Relaxed surfaces of MoGe10Te8NaSe4 (P3m1)

Miller indices refer to the conventional cell with roughly a = 8.1 Å, c = 10.3 Å. A slab's termination, or an adsorbate's site, needn't be the most stable one. Unless it was free, the lattice is the bulk crystal's, which may come from another functional.

A (0001) slab (10 Ge, 1 Mo, 1 Na, 4 Se and 8 Te atoms, net moment 3 μB), relaxed in r2SCAN with the first 8 atoms held:
24
Lattice="8.2068 0 0 -4.1034 7.1073 0 0 0 25.239" pbc="T T F"
Te 4.103 2.369 12.673
Te 0 2.279 12.78
Te -2.13 5.968 12.78
Te 2.13 5.968 12.78
Ge -2.045 3.558 14.15
Ge 2.045 3.558 14.15
Ge 0 7.099 14.15
Mo 0 0 14.516
Na 4.103 2.369 7.617
Se 0 0 9.188
Se 4.103 0.004 9.211
Se 2.055 3.552 9.211
Se 6.152 3.552 9.211
Ge 2.003 1.156 10.444
Ge 6.204 1.156 10.444
Ge 0 4.738 10.395
Ge 4.103 4.795 10.444
Te 1.962 1.133 16.266
Te 6.245 1.133 16.266
Te 4.103 4.842 16.266
Te 0 4.738 16.427
Ge 0 2.296 17.804
Ge -2.115 5.959 17.804
Ge 2.115 5.959 17.804

A (11-20) slab (30 Ge, 3 Mo, 3 Na, 12 Se and 24 Te atoms, net moment 9 μB), relaxed in r2SCAN with the first 36 atoms held:
72
Lattice="10.7921 0 0 0 14.2147 0 0 0 27.2872" pbc="T T F"
Te 9.418 1.139 11.513
Te 2.087 13.089 11.49
Ge 3.675 1.171 11.569
Ge 10.788 3.55 11.599
Se 5.877 3.556 11.587
Ge 7.145 5.935 11.613
Ge 3.675 8.278 11.615
Se 5.877 10.664 11.596
Ge 10.788 10.657 11.585
Ge 7.145 13.042 11.571
Te 2.087 5.981 11.694
Te 9.418 8.247 11.67
Ge 10.788 0.008 13.644
Te 2.235 2.369 13.644
Ge 7.112 2.369 13.644
Ge 3.675 4.765 13.644
Te 9.418 4.829 13.644
Mo 0.362 7.107 13.644
Se 5.879 7.107 13.644
Te 2.087 9.359 13.644
Ge 7.145 9.452 13.644
Na 4.049 11.846 13.644
Te 9.312 11.846 13.644
Se 5.877 14.21 13.644
Te 2.087 5.981 15.594
Te 9.418 8.247 15.617
Ge 3.675 1.171 15.719
Ge 10.788 3.55 15.688
Se 5.877 3.556 15.7
Ge 7.145 5.935 15.674
Ge 3.675 8.278 15.672
Se 5.877 10.664 15.691
Ge 10.788 10.657 15.702
Ge 7.145 13.042 15.717
Te 9.418 1.139 15.774
Te 2.087 13.089 15.797
Te 9.335 8.344 7.497
Te 2.157 13.144 7.621
Se 5.871 3.63 7.719
Ge 0.247 10.441 7.793
Ge 3.999 0.972 7.882
Ge 7.288 5.611 7.851
Te 9.404 4.646 9.373
Te 2.293 9.398 9.385
Se 5.757 0.129 9.529
Te 2.145 2.248 9.496
Na 3.995 4.819 9.479
Ge 10.706 7.055 9.45
Te 9.538 11.977 9.488
Ge 7.051 2.395 9.559
Se 6.018 7.073 9.593
Ge 7.559 9.14 9.626
Ge 3.639 11.791 9.551
Mo 0.522 14.18 9.615
Ge 7.051 2.395 17.728
Se 6.018 7.073 17.694
Ge 7.559 9.14 17.661
Ge 3.639 11.791 17.736
Mo 0.522 14.18 17.672
Se 5.757 0.129 17.758
Te 2.145 2.248 17.791
Na 3.995 4.819 17.808
Ge 10.706 7.055 17.837
Te 9.538 11.977 17.8
Te 9.404 4.646 17.915
Te 2.293 9.398 17.902
Ge 3.999 0.972 19.405
Ge 7.288 5.611 19.436
Ge 0.247 10.441 19.494
Se 5.871 3.63 19.568
Te 2.157 13.144 19.666
Te 9.335 8.344 19.79

A (0001) slab (20 Ge, 2 Mo, 2 Na, 8 Se and 16 Te atoms, net moment 6 μB), relaxed in r2SCAN with the first 16 atoms held:
48
Lattice="8.2068 0 0 0 14.2147 0 0 0 25.6121" pbc="T T F"
Te 4.103 2.369 12.673
Te 0 9.476 12.673
Te 0 2.279 12.78
Te 2.13 5.968 12.78
Te 6.077 5.968 12.78
Te 4.103 9.386 12.78
Te 1.973 13.075 12.78
Te 6.234 13.075 12.78
Ge 2.045 3.558 14.15
Ge 6.162 3.558 14.15
Ge 0 7.099 14.15
Ge 2.059 10.665 14.15
Ge 6.148 10.665 14.15
Ge 4.103 14.207 14.15
Mo 0 0 14.516
Mo 4.103 7.107 14.516
Na 0 9.482 7.499
Se 4.103 0.006 9.112
Se 2.041 3.505 9.135
Se 6.166 3.505 9.135
Se 0 14.211 9.139
Se 0 7.137 9.188
Se 4.103 7.111 9.168
Se 2.028 10.688 9.174
Se 6.178 10.688 9.174
Ge 2.044 1.176 10.334
Ge 6.163 1.176 10.334
Ge 0 4.612 10.342
Ge 4.103 4.705 10.337
Ge 4.103 11.954 10.321
Ge 2.082 8.272 10.391
Ge 6.125 8.272 10.391
Ge 0 11.918 10.381
Te 1.936 1.105 16.338
Te 6.27 1.105 16.338
Te 4.103 4.88 16.344
Te 2.137 8.25 16.292
Te 6.069 8.25 16.292
Te 0 11.93 16.273
Te 0 4.749 16.461
Te 4.103 11.825 16.471
Ge 4.103 9.381 17.848
Ge 0 2.332 17.874
Ge 2.08 6.008 17.86
Ge 6.126 6.008 17.86
Ge 1.971 12.995 17.857
Ge 6.236 12.995 17.857
Na 4.103 2.378 18.05

A (10-12) slab (30 Ge, 3 Mo, 3 Na, 12 Se and 24 Te atoms, net moment 9 μB), relaxed in r2SCAN with the first 28 atoms held:
72
Lattice="8.2068 0 0 0 17.8473 0 0 0 27.4562" pbc="T T F"
Ge 2.028 7.816 11.451
Ge 6.178 7.816 11.451
Te 2.13 16.974 11.708
Te 6.077 16.974 11.708
Ge 0 0.857 12.115
Mo 4.103 1.084 12.401
Se 0 10.081 12.497
Se 4.103 10.084 12.493
Ge 2.03 11.78 12.797
Ge 6.176 11.78 12.797
Te 2.153 3.024 13.095
Te 6.053 3.024 13.095
Ge 4.103 4.953 13.624
Te 4.103 14.044 13.799
Na 0 5.2 13.905
Te 0 14.036 13.939
Ge 2.045 15.883 14.256
Ge 6.162 15.883 14.256
Se 2.047 7.247 14.646
Se 6.16 7.247 14.646
Ge 4.103 8.939 14.912
Ge 0 8.979 14.924
Te 4.103 0.334 15.137
Te 0 0.33 15.326
Ge 2.075 2.155 15.748
Ge 6.132 2.155 15.748
Te 1.973 11.314 16.005
Te 6.234 11.314 16.005
Te 1.951 4.912 7.472
Te 6.256 4.912 7.472
Ge 4.103 6.438 8.093
Mo 0 6.766 8.293
Se 0 15.54 8.421
Se 4.103 15.53 8.435
Ge 2.09 17.08 8.844
Ge 6.116 17.08 8.844
Te 1.903 8.791 8.853
Te 6.304 8.791 8.853
Te 0 1.828 9.491
Na 4.103 10.918 9.513
Te 4.103 1.832 9.647
Ge 0 10.516 9.834
Ge 2.043 3.633 9.962
Ge 6.164 3.633 9.962
Se 2.083 12.871 10.403
Se 6.124 12.871 10.403
Ge 0 14.513 10.714
Ge 4.103 14.506 10.818
Te 0 6.004 10.861
Te 4.103 6.023 10.883
Se 4.103 4.484 16.459
Se 0 4.409 16.611
Ge 4.103 12.991 16.571
Mo 0 13.263 16.715
Ge 2.088 6.193 16.971
Ge 6.118 6.193 16.971
Te 1.956 15.24 17.348
Te 6.251 15.24 17.348
Ge 0 17.157 17.878
Te 0 8.29 18.034
Te 4.103 8.274 18.093
Na 4.103 17.555 18.267
Ge 2.057 10.066 18.457
Ge 6.149 10.066 18.457
Se 2.14 1.903 18.661
Se 6.067 1.903 18.661
Ge 4.103 3.528 18.919
Ge 0 3.417 18.976
Te 0 12.488 19.45
Te 4.103 12.51 19.586
Ge 2.051 14.273 19.955
Ge 6.156 14.273 19.955

A (10-11) slab (20 Ge, 2 Mo, 2 Na, 8 Se and 16 Te atoms, net moment 6 μB), relaxed in r2SCAN with the first 24 atoms held:
48
Lattice="8.2068 0 0 4.1034 12.9222 0 0 0 24.007" pbc="T T F"
Ge 8.207 0.727 10.349
Ge 4.103 0.769 10.347
Ge 8.207 5.097 10.399
Ge 4.103 9.462 10.46
Te 2.13 3.33 10.591
Te 6.077 3.33 10.591
Mo 4.103 5.406 10.594
Te 6.053 7.466 10.602
Te 10.36 7.466 10.602
Na 8.207 9.788 10.643
Se 6.16 11.965 10.661
Se 10.254 11.965 10.661
Ge 6.134 11.716 13.346
Ge 10.28 11.716 13.346
Ge 2.045 3.149 13.357
Ge 6.162 3.149 13.357
Te 4.103 5.609 13.423
Ge 6.132 7.529 13.394
Ge 10.282 7.529 13.394
Te 4.103 1.262 13.538
Te 8.207 5.668 13.603
Se 4.103 10.014 13.628
Se 8.207 10.015 13.623
Te 8.207 1.301 13.672
Te 8.207 5.371 7.573
Te 8.207 9.789 7.568
Te 4.103 9.812 7.707
Se 4.103 1.142 7.76
Ge 2.086 2.784 7.844
Ge 6.121 2.784 7.844
Te 4.103 5.353 7.756
Ge 6.18 7.22 7.821
Ge 10.234 7.22 7.821
Se 8.207 1.134 7.867
Ge 6.206 11.595 7.98
Ge 10.207 11.595 7.98
Se 6.104 7.912 16.034
Se 10.309 7.912 16.034
Ge 4.103 9.614 16.128
Ge 8.207 9.535 16.154
Ge 4.103 0.94 16.272
Mo 8.207 1.301 16.322
Ge 8.207 5.254 16.343
Te 6.063 12.196 16.35
Te 10.351 12.196 16.35
Te 1.925 3.329 16.408
Te 6.281 3.329 16.408
Na 4.103 5.679 16.635
